Relaxed surfaces of InHfCr2K2Se8 (C2/m)

Miller indices refer to the conventional cell with roughly a = 12.9 Å, b = 7.6 Å, c = 9.1 Å, beta = 117.9°. A slab's termination, or an adsorbate's site, needn't be the most stable one. Unless it was free, the lattice is the bulk crystal's, which may come from another functional.

A (001) slab with O added as an adsorbate (4 Cr, 2 Hf, 2 In, 4 K, 1 O and 16 Se atoms, net moment 10.9 μB), relaxed in r2SCAN with the first 14 atoms held:
29
Lattice="7.4575 0 0 -3.6074 6.5269 0 0 0 31.539" pbc="T T F"
K 0 4.399 6.85
Se 0.062 2.062 8.935
Se 2.075 5.475 8.935
Se 3.659 2.24 9.017
Se -1.903 5.521 9.064
Cr 1.848 1.11 10.492
Hf 5.574 1.111 10.5
In 0.048 4.37 10.486
Cr 3.773 4.373 10.492
Se 1.974 3.235 11.92
Se 3.634 0.123 12.038
Se 5.501 3.287 12.038
Se -3.567 6.503 11.959
K 0.055 4.367 14.441
K 3.744 2.228 14.618
Se -0.049 6.443 17.007
Se 7.318 0.005 17.103
Se -1.698 3.29 17.124
Se 1.753 3.331 17.05
Cr 1.805 5.542 18.382
In 3.683 2.23 18.531
Cr 0.069 2.113 18.554
Hf -1.873 5.456 18.733
Se 5.653 1.043 19.911
Se 3.327 4.55 20.022
Se 1.763 1.143 20.162
Se 0.386 4.162 20.152
O -1.426 4.46 20.411
K 4.905 3.004 22.164

A (001) slab with H2O added as an adsorbate (4 Cr, 2 H, 2 Hf, 2 In, 4 K, 1 O and 16 Se atoms, net moment 11.2 μB), relaxed in r2SCAN with the first 14 atoms held:
31
Lattice="7.4575 0 0 -3.6074 6.5269 0 0 0 31.539" pbc="T T F"
K 0 4.399 6.85
Se 0.062 2.062 8.935
Se 2.075 5.475 8.935
Se 3.659 2.24 9.017
Se -1.903 5.521 9.064
Cr 1.848 1.11 10.492
Hf 5.574 1.111 10.5
In 0.048 4.37 10.486
Cr 3.773 4.373 10.492
Se 1.974 3.235 11.92
Se 3.634 0.123 12.038
Se 5.501 3.287 12.038
Se -3.567 6.503 11.959
K 0.055 4.367 14.441
K 3.681 2.217 14.598
Se -1.772 3.311 16.994
Se 0.095 6.465 17.011
Se 7.288 0.086 17.066
Se 1.761 3.351 17.124
Cr -0.052 2.21 18.536
Hf -1.873 5.485 18.528
In 3.693 2.224 18.566
Cr 1.892 5.478 18.553
Se 5.633 1.066 19.976
Se 0.068 4.35 20.004
Se 1.644 1.13 20.084
Se 3.676 4.515 20.125
K 3.76 2.083 22.346
H -0.321 5.47 22.258
H -1.595 6.253 22.28
O -0.816 6.08 22.831

A (001) slab with H2O added as an adsorbate (4 Cr, 2 H, 2 Hf, 2 In, 4 K, 1 O and 16 Se atoms, net moment 11.2 μB), relaxed in r2SCAN with the first 14 atoms held:
31
Lattice="7.4575 0 0 -3.6074 6.5269 0 0 0 31.539" pbc="T T F"
K 0 4.399 6.85
Se 0.062 2.062 8.935
Se 2.075 5.475 8.935
Se 3.659 2.24 9.017
Se -1.903 5.521 9.064
Cr 1.848 1.11 10.492
Hf 5.574 1.111 10.5
In 0.048 4.37 10.486
Cr 3.773 4.373 10.492
Se 1.974 3.235 11.92
Se 3.634 0.123 12.038
Se 5.501 3.287 12.038
Se -3.567 6.503 11.959
K 0.055 4.367 14.441
K 3.696 2.22 14.599
Se 7.306 0.089 17.034
Se -1.766 3.294 17.007
Se 0.109 6.471 17
Se 1.786 3.34 17.113
Cr -0.022 2.193 18.529
Hf -1.87 5.496 18.5
Cr 1.918 5.479 18.513
In 3.686 2.213 18.614
Se 5.648 1.044 19.965
Se 0.098 4.369 19.953
Se 1.676 1.101 20.107
Se 3.679 4.52 20.107
H 1.179 2.139 22.345
K -1.743 3.198 22.3
H 1.161 3.636 22.311
O 0.936 2.9 22.902

A (001) slab (4 Cr, 2 Hf, 2 In, 4 K and 16 Se atoms, net moment 11.2 μB), relaxed in r2SCAN with the first 14 atoms held:
28
Lattice="7.4575 0 0 -3.6074 6.5269 0 0 0 31.539" pbc="T T F"
K 0 4.399 6.85
Se 0.062 2.062 8.935
Se 2.075 5.475 8.935
Se 3.659 2.24 9.017
Se -1.903 5.521 9.064
Cr 1.848 1.11 10.492
Hf 5.574 1.111 10.5
In 0.048 4.37 10.486
Cr 3.773 4.373 10.492
Se 1.974 3.235 11.92
Se 3.634 0.123 12.038
Se 5.501 3.287 12.038
Se -3.567 6.503 11.959
K 0.055 4.367 14.441
K 3.706 2.226 14.603
Se 7.315 0.106 17.043
Se -1.765 3.314 17.029
Se 0.119 6.482 17.001
Se 1.787 3.356 17.114
Cr -0.012 2.208 18.54
Hf -1.852 5.532 18.517
Cr 1.923 5.49 18.515
In 3.68 2.226 18.621
Se 5.65 1.049 19.963
Se 0.118 4.382 19.97
Se 1.681 1.13 20.133
Se 3.681 4.545 20.105
K -1.769 3.239 22.137
